Relaxed structures from a DFT study of the aqueous equilibrium [PbF(H2O)3]⁺ ⇌ [PbF(OH)(H2O)2] + H⁺

They can include metastable forms and fragments. Learned potentials proposed many of the starting structures.

A dissolved species (1 F, 6 H, 3 O and 1 Pb atoms, charge +1, singlet), relaxed in B3LYP-D4 in a continuum of water:
11
pbc="F F F"
Pb -0.296 -1.188 -0.504
F -2.081 0.041 -0.842
O 0.751 0.837 0.578
O -1.255 -1.207 1.927
O 0.525 0.246 -2.518
H 1.539 1.132 0.092
H 1.064 0.642 1.478
H -0.628 -1.589 2.564
H -1.433 -0.312 2.262
H 0.324 1.189 -2.399
H 1.488 0.209 -2.638

A dissolved species (1 F, 8 H, 4 O and 1 Pb atoms, charge +1, singlet), relaxed in B3LYP-D4 in a continuum of water:
14
pbc="F F F"
Pb 0.214 -0.463 -0.413
F -0.573 1.358 0.546
O -0.849 0.75 -2.513
O 2.343 1.112 -0.496
O 0.837 -0.94 2.115
O -2.252 -1.23 0.142
H 2.265 1.811 0.173
H 0.842 -1.89 2.314
H -0.224 0.797 -3.254
H -2.555 -0.859 0.987
H -1.055 1.676 -2.303
H 0.166 -0.567 2.711
H -2.318 -2.192 0.256
H 3.158 0.637 -0.266

A dissolved species (1 F, 4 H, 2 O and 1 Pb atoms, charge +1, singlet), relaxed in B3LYP-D4 in a continuum of water:
8
pbc="F F F"
Pb 0.119 0.581 -1.59
F 2.154 0.738 -0.813
O -0.552 1.503 0.633
O 0.111 -1.657 -0.488
H -0.098 1.069 1.376
H -1.501 1.388 0.811
H 0.556 -1.647 0.377
H -0.79 -1.976 -0.306

A dissolved species (1 F, 10 H, 5 O and 1 Pb atoms, charge +1, singlet), relaxed in B3LYP-D4 in a continuum of water:
17
pbc="F F F"
Pb -0.119 -0.184 -0.201
F 0.621 1.268 1.283
O -1.374 -1.203 1.977
O 2.392 0.151 -1.194
O -2.405 1.209 0.189
O -0.029 2.01 -1.782
O 1.574 -1.832 1.141
H -1.735 -2.081 1.775
H -2.154 -0.657 2.17
H 2.463 -0.256 -2.073
H 3.019 -0.345 -0.644
H -2.363 2.03 -0.327
H -3.164 0.728 -0.178
H -0.503 1.859 -2.615
H 0.902 2.098 -2.043
H 1.782 -2.618 0.611
H 1.092 -2.176 1.91

A dissolved species (1 F, 10 H, 5 O and 1 Pb atoms, charge +1, singlet), relaxed in B3LYP-D4 in a continuum of water:
17
pbc="F F F"
Pb 0.38 -0.147 -0.033
F -0.958 1.6 0.023
O -2.146 -1.454 -0.099
O -0.975 -0.698 2.325
O 1.97 1.539 -1.323
O 1.645 1.281 1.83
O -0.43 -0.157 -2.614
H -2.836 -0.955 -0.564
H -2.151 -2.333 -0.511
H -1.65 -1.15 1.78
H -0.547 -1.405 2.833
H 2.503 2.024 -0.672
H 2.619 1.071 -1.872
H 2.516 0.902 2.032
H 1.149 1.214 2.662
H -1.265 -0.652 -2.633
H 0.176 -0.678 -3.165

A dissolved species (1 F, 8 H, 4 O and 1 Pb atoms, charge +1, singlet), relaxed in B3LYP-D4 in a continuum of water:
14
pbc="F F F"
Pb 0.277 -0.506 -0.302
F -0.536 1.296 0.672
O -0.765 0.672 -2.416
O 2.298 1.18 -0.684
O 0.833 -1.025 2.255
O -2.235 -1.245 0
H 2.198 1.963 -0.119
H 0.742 -1.969 2.461
H -0.083 0.86 -3.081
H -2.648 -0.791 0.754
H -1.118 1.544 -2.173
H 0.202 -0.581 2.845
H -2.315 -2.19 0.207
H 3.149 0.793 -0.42

A dissolved species with 12 outer waters (1 F, 30 H, 15 O and 1 Pb atoms, charge +1, singlet), relaxed in B3LYP-D4 in a continuum of water:
47
pbc="F F F"
Pb -0.986 -0.712 -0.303
F -2.902 0.282 0.462
O 0.172 0.809 1.233
O -0.944 -2.209 1.9
O -0.345 1.28 -1.891
H 1.117 0.91 0.919
H 0.238 0.421 2.14
H -0.471 -1.697 2.596
H -1.906 -2.145 2.123
H -0.359 2.078 -1.307
H 0.602 1.061 -2.073
O -0.923 -2.562 -3.226
H -1.319 -1.672 -3.399
H -1.575 -3.025 -2.678
O 2.664 1.157 0.335
H 2.616 2.141 0.272
H 2.586 0.84 -0.598
O -1.893 -0.036 -3.76
H -1.424 0.561 -3.134
H -2.835 0.081 -3.562
O 2.924 -1.124 2.074
H 2.938 -0.334 1.497
H 2.492 -1.825 1.536
O 2.172 3.869 0.001
H 1.192 3.832 0.025
H 2.418 4.475 0.716
O -0.555 3.203 0.075
H -1.54 3.269 0.06
H -0.379 2.452 0.683
O 1.56 -2.334 -2.021
H 1.485 -2.62 -1.083
H 0.661 -2.449 -2.412
O -3.616 -1.638 2.178
H -3.875 -1.279 3.04
H -3.475 -0.851 1.598
O 2.168 0.266 -2.199
H 2.776 0.403 -2.94
H 1.979 -0.715 -2.163
O 0.661 -0.628 3.481
H 0.749 -0.388 4.415
H 1.575 -0.815 3.137
O -3.289 2.882 0.122
H -3.205 1.901 0.227
H -3.737 3.009 -0.728
O 1.467 -3.093 0.688
H 0.585 -3.025 1.109
H 1.755 -4.007 0.835

A dissolved species with 12 outer waters (1 F, 34 H, 17 O and 1 Pb atoms, charge +1, singlet), relaxed in B3LYP-D4 in a continuum of water:
53
pbc="F F F"
Pb 0.303 0.262 0.73
F 0.9 1.791 2.272
O -1.409 -0.859 2.608
O 2.92 0.261 -0.348
O -2.353 1.063 0.26
O 0.348 2.284 -1.222
O 1.747 -1.806 2.033
H -1.831 -1.435 1.934
H -2.05 -0.15 2.867
H 2.669 -0.434 -1
H 3.511 -0.172 0.314
H -2.297 2.003 -0.011
H -2.516 0.541 -0.554
H 0.163 1.618 -1.928
H 1.293 2.551 -1.326
H 1.429 -2.456 1.364
H 1.283 -2.02 2.877
O -1.271 3.282 2.589
H -0.425 2.773 2.516
H -1.473 3.537 1.664
O 3.041 2.794 -1.257
H 3.154 1.858 -0.956
H 3.472 2.84 -2.124
O -1.92 -2.513 0.394
H -2.454 -3.319 0.467
H -0.996 -2.824 0.221
O 4.28 -0.949 1.704
H 3.413 -1.373 1.929
H 4.872 -1.681 1.476
O -0.194 0.147 -2.853
H -1.043 -0.233 -2.523
H -0.286 0.23 -3.832
O -1.668 3.72 -0.181
H -2.027 4.425 -0.739
H -0.887 3.345 -0.661
O 1.726 -1.563 -2.034
H 1.024 -0.962 -2.407
H 2.154 -1.98 -2.796
O 0.256 -2.117 4.314
H -0.473 -1.694 3.794
H -0.061 -3.009 4.523
O 0.693 -3.197 -0.101
H 0.877 -4.124 -0.313
H 1.061 -2.667 -0.855
O -2.893 1.26 3.477
H -2.363 2.027 3.133
H -3.761 1.346 3.054
O -2.48 -0.871 -1.719
H -2.332 -1.551 -1.013
H -3.243 -1.174 -2.233
O -0.317 0.405 -5.597
H -0.874 1.144 -5.889
H -0.694 -0.372 -6.04

A dissolved species with 12 outer waters (1 F, 36 H, 18 O and 1 Pb atoms, charge +1, singlet), relaxed in B3LYP-D4 in a continuum of water:
56
pbc="F F F"
Pb 0.034 0.423 -0.228
F 0.118 2.676 -0.104
O 0.07 0.02 2.508
O 1.558 0.602 -2.535
O -2.461 0.946 0.345
O 2.678 0.647 0.619
O -1.559 -2.592 0.588
O -1.541 0.12 -2.449
H 0.864 0.495 2.853
H 0.319 -0.934 2.485
H 1.741 -0.365 -2.569
H 2.406 1.042 -2.285
H -3.12 0.386 -0.12
H -2.648 0.926 1.307
H 2.848 -0.323 0.596
H 2.658 0.917 1.565
H -0.74 -2.605 1.139
H -2.008 -1.764 0.819
H -2.508 0.175 -2.302
H -1.287 0.701 -3.202
O -3.743 -3.008 -2.217
H -4.066 -3.192 -3.112
H -2.763 -2.976 -2.3
O 3.745 1.906 -1.513
H 3.493 1.497 -0.647
H 4.625 1.557 -1.716
O -0.967 3.586 2.125
H -0.594 3.246 1.271
H -1.47 2.834 2.5
O 1.317 3.927 3.532
H 1.095 4.169 4.444
H 0.441 3.832 3.065
O -0.96 -2.526 -2.083
H -1.147 -1.588 -2.329
H -1.113 -2.548 -1.104
O -4.082 -0.388 -1.458
H -4.064 -1.342 -1.722
H -4.972 -0.067 -1.666
O 1.739 -2.158 -2.26
H 0.774 -2.391 -2.224
H 2.136 -2.757 -2.91
O 2.79 -2.084 0.255
H 3.608 -2.602 0.298
H 2.455 -2.177 -0.675
O -0.223 1.66 -4.292
H 0.539 1.303 -3.77
H -0.121 1.289 -5.181
O -2.254 1.215 3.058
H -1.425 0.672 3.028
H -2.717 0.978 3.875
O 2.303 1.439 3.229
H 2.852 1.182 3.984
H 1.996 2.37 3.404
O 0.785 -2.576 2.024
H 1.56 -2.492 1.412
H 1 -3.285 2.649

A dissolved species (1 F, 3 H, 2 O and 1 Pb atoms, singlet), relaxed in B3LYP-D4 in a continuum of water:
7
pbc="F F F"
Pb -0.785 1.069 -0.659
F -2.142 -0.665 -0.878
O 1.058 -0.713 -0.922
O -0.826 0.626 1.528
H 1.94 -0.304 -0.912
H -0.297 1.291 1.996
H 1.052 -1.306 -0.152

A dissolved species (1 F, 5 H, 3 O and 1 Pb atoms, singlet), relaxed in B3LYP-D4 in a continuum of water:
10
pbc="F F F"
Pb 0.285 -0.467 0.626
F 0.458 1.716 0.995
O -2.173 0.01 1.657
O 2.665 -0.034 -0.561
O -0.615 0.104 -1.351
H 3.056 -0.877 -0.844
H -2.706 -0.802 1.656
H -0.835 -0.705 -1.839
H -2.639 0.606 1.048
H 2.503 0.448 -1.388

A dissolved species (1 F, 1 H, 1 O and 1 Pb atoms, singlet), relaxed in B3LYP-D4 in a continuum of water:
4
pbc="F F F"
Pb -0.981 -0.777 -0.174
F -1.075 0.01 1.878
O 0.845 0.445 -0.407
H 1.211 0.321 -1.298

A dissolved species (1 F, 3 H, 2 O and 1 Pb atoms, singlet), relaxed in B3LYP-D4 in a continuum of water:
7
pbc="F F F"
Pb -0.531 -1.187 0.705
F -1.227 -1.661 -1.341
O -0.87 1.259 0
O 1.508 -1.02 -0.189
H -0.953 1.842 0.773
H 2.143 -0.8 0.511
H -0.07 1.567 -0.459

A dissolved species (1 F, 3 H, 2 O and 1 Pb atoms, singlet), relaxed in B3LYP-D4 in a continuum of water:
7
pbc="F F F"
Pb -0.783 -1.143 0.336
F -2.017 0.393 1.345
O 1.166 0.489 0.736
O -1.127 0.012 -1.541
H 1.745 0.189 1.456
H -0.723 -0.462 -2.285
H 1.74 0.522 -0.048

A dissolved species (1 F, 5 H, 3 O and 1 Pb atoms, singlet), relaxed in B3LYP-D4 in a continuum of water:
10
pbc="F F F"
Pb -0.593 -0.362 -0.174
F -0.12 0.241 1.916
O 1.302 0.56 -0.935
O -1.501 2.181 -0.255
O 1.032 -2.428 0.447
H 0.524 -3.218 0.694
H -2.427 2.233 0.033
H 1.771 0.993 -0.205
H 1.525 -2.693 -0.346
H -1.514 2.493 -1.174

A dissolved species with 12 outer waters (1 F, 29 H, 15 O and 1 Pb atoms, singlet), relaxed in B3LYP-D4 in a continuum of water:
46
pbc="F F F"
Pb 0.266 -2.282 -1.005
F 0.781 -0.315 0.12
O -2.259 -1.974 -0.429
O 2.738 -1.719 -1.841
O -0.38 -1.064 -2.808
H 3.086 -2.457 -2.365
H -2.476 -2.452 0.414
H -1.136 -1.537 -3.2
H -2.536 -1.033 -0.303
H 2.556 -0.994 -2.499
O 1.258 1.908 -1.327
H 1.825 2.559 -0.847
H 1.149 1.139 -0.724
O 0.103 2.742 3.093
H -0.097 2.641 4.036
H -0.355 1.982 2.65
O 2.973 -0.252 1.626
H 2.182 -0.318 1.039
H 3.731 -0.368 1.033
O -1.328 1.375 -2.265
H -0.515 1.807 -1.928
H -1.006 0.453 -2.493
O 1.85 0.245 -3.489
H 0.982 -0.233 -3.423
H 1.76 0.954 -2.813
O -2.976 -2.584 -3.043
H -2.901 -3.538 -3.193
H -2.797 -2.465 -2.082
O -2.755 -3.258 1.916
H -2.231 -4.071 1.969
H -2.337 -2.637 2.568
O 2.777 2.404 2.457
H 2.868 1.457 2.198
H 1.833 2.506 2.731
O -1.69 -1.381 3.579
H -0.876 -1.648 4.033
H -1.416 -0.654 2.961
O -1.01 0.597 1.835
H -0.305 0.246 1.236
H -1.771 0.743 1.226
O 2.806 3.703 0.075
H 2.852 3.254 0.962
H 3.722 3.742 -0.237
O -2.854 0.694 -0.191
H -2.339 1.035 -0.979
H -3.754 1.045 -0.273

A dissolved species with 12 outer waters (1 F, 27 H, 14 O and 1 Pb atoms, singlet), relaxed in B3LYP-D4 in a continuum of water:
43
pbc="F F F"
Pb 0.04 -2.391 2.646
F -0.727 -3.265 0.73
O -0.758 -0.272 1.723
O 2.011 -2.142 1.538
H -0.992 0.441 2.377
H 2.684 -1.8 2.148
H -0.153 0.196 1.08
O -1.363 1.969 3.124
H -1.956 2.273 2.4
H -0.489 2.375 2.914
O -2.152 -0.283 -2.136
H -2.576 -0.52 -2.974
H -1.438 -0.966 -1.976
O -3.241 -0.21 0.425
H -2.997 -0.278 -0.525
H -2.388 -0.362 0.891
O 2.943 -4.213 0.138
H 2.608 -3.474 0.726
H 3.561 -4.718 0.686
O 0.788 1.219 0.103
H 0.129 1.592 -0.533
H 1.361 0.592 -0.393
O -0.258 -2.076 -1.58
H -0.472 -2.536 -0.728
H 0.605 -1.634 -1.396
O -2.924 2.464 0.833
H -3.2 1.519 0.697
H -3.739 2.987 0.81
O 2.143 -0.937 -0.82
H 2.122 -1.369 0.086
H 2.854 -1.412 -1.306
O 1.132 2.876 2.266
H 1.14 2.283 1.476
H 1.865 2.568 2.821
O -1.263 2.214 -1.415
H -1.863 2.434 -0.667
H -1.61 1.358 -1.767
O 3.979 -2.737 -1.927
H 4.914 -2.547 -1.761
H 3.703 -3.339 -1.19
O -0.997 4.191 -3.314
H -1.135 3.485 -2.637
H -1.891 4.444 -3.589

A dissolved species with 12 outer waters (1 F, 33 H, 17 O and 1 Pb atoms, singlet), relaxed in B3LYP-D4 in a continuum of water:
52
pbc="F F F"
Pb -0.362 -0.548 0.805
F 0.697 1.356 1.585
O -2.435 0.887 1.356
O 2.087 -1.02 -0.32
O -0.636 0.34 -1.283
H 1.764 -1.23 -1.233
H -3.071 0.162 1.58
H -0.286 -0.327 -1.907
H -2.726 1.268 0.496
H 2.431 -0.093 -0.344
O 0.8 -2.022 3.858
H 0.963 -1.058 3.954
H 1.327 -2.298 3.074
O -1.966 -1.77 4.082
H -1.022 -1.971 3.882
H -1.926 -0.865 4.472
O 0.959 0.771 4.104
H 0.926 1.077 3.158
H 1.692 1.249 4.52
O -1.636 0.83 5.011
H -1.657 0.931 5.975
H -0.681 0.893 4.766
O 2.714 1.673 -0.115
H 2.055 1.641 0.62
H 2.177 2.041 -0.854
O 0.841 2.407 -2.022
H 0.29 1.612 -1.741
H 0.233 3.167 -1.884
O -1.243 4.228 -1.525
H -1.541 4.717 -2.307
H -1.861 3.46 -1.452
O 0.933 -1.568 -2.722
H 1.359 -1.255 -3.556
H 0.679 -2.508 -2.866
O -2.695 1.904 -1.205
H -1.955 1.239 -1.384
H -3.426 1.67 -1.797
O 2.384 -2.844 1.71
H 2.318 -2.221 0.948
H 2.094 -3.699 1.36
O 2.144 -0.53 -4.958
H 1.688 -0.768 -5.78
H 1.995 0.445 -4.853
O 1.782 2.143 -4.536
H 1.397 2.263 -3.626
H 1.131 2.531 -5.139
O 0.204 -4.234 -3.056
H 0.602 -4.799 -2.374
H -0.752 -4.367 -2.95
O -3.836 -1.32 2.164
H -3.135 -1.575 2.82
H -3.816 -2.014 1.488
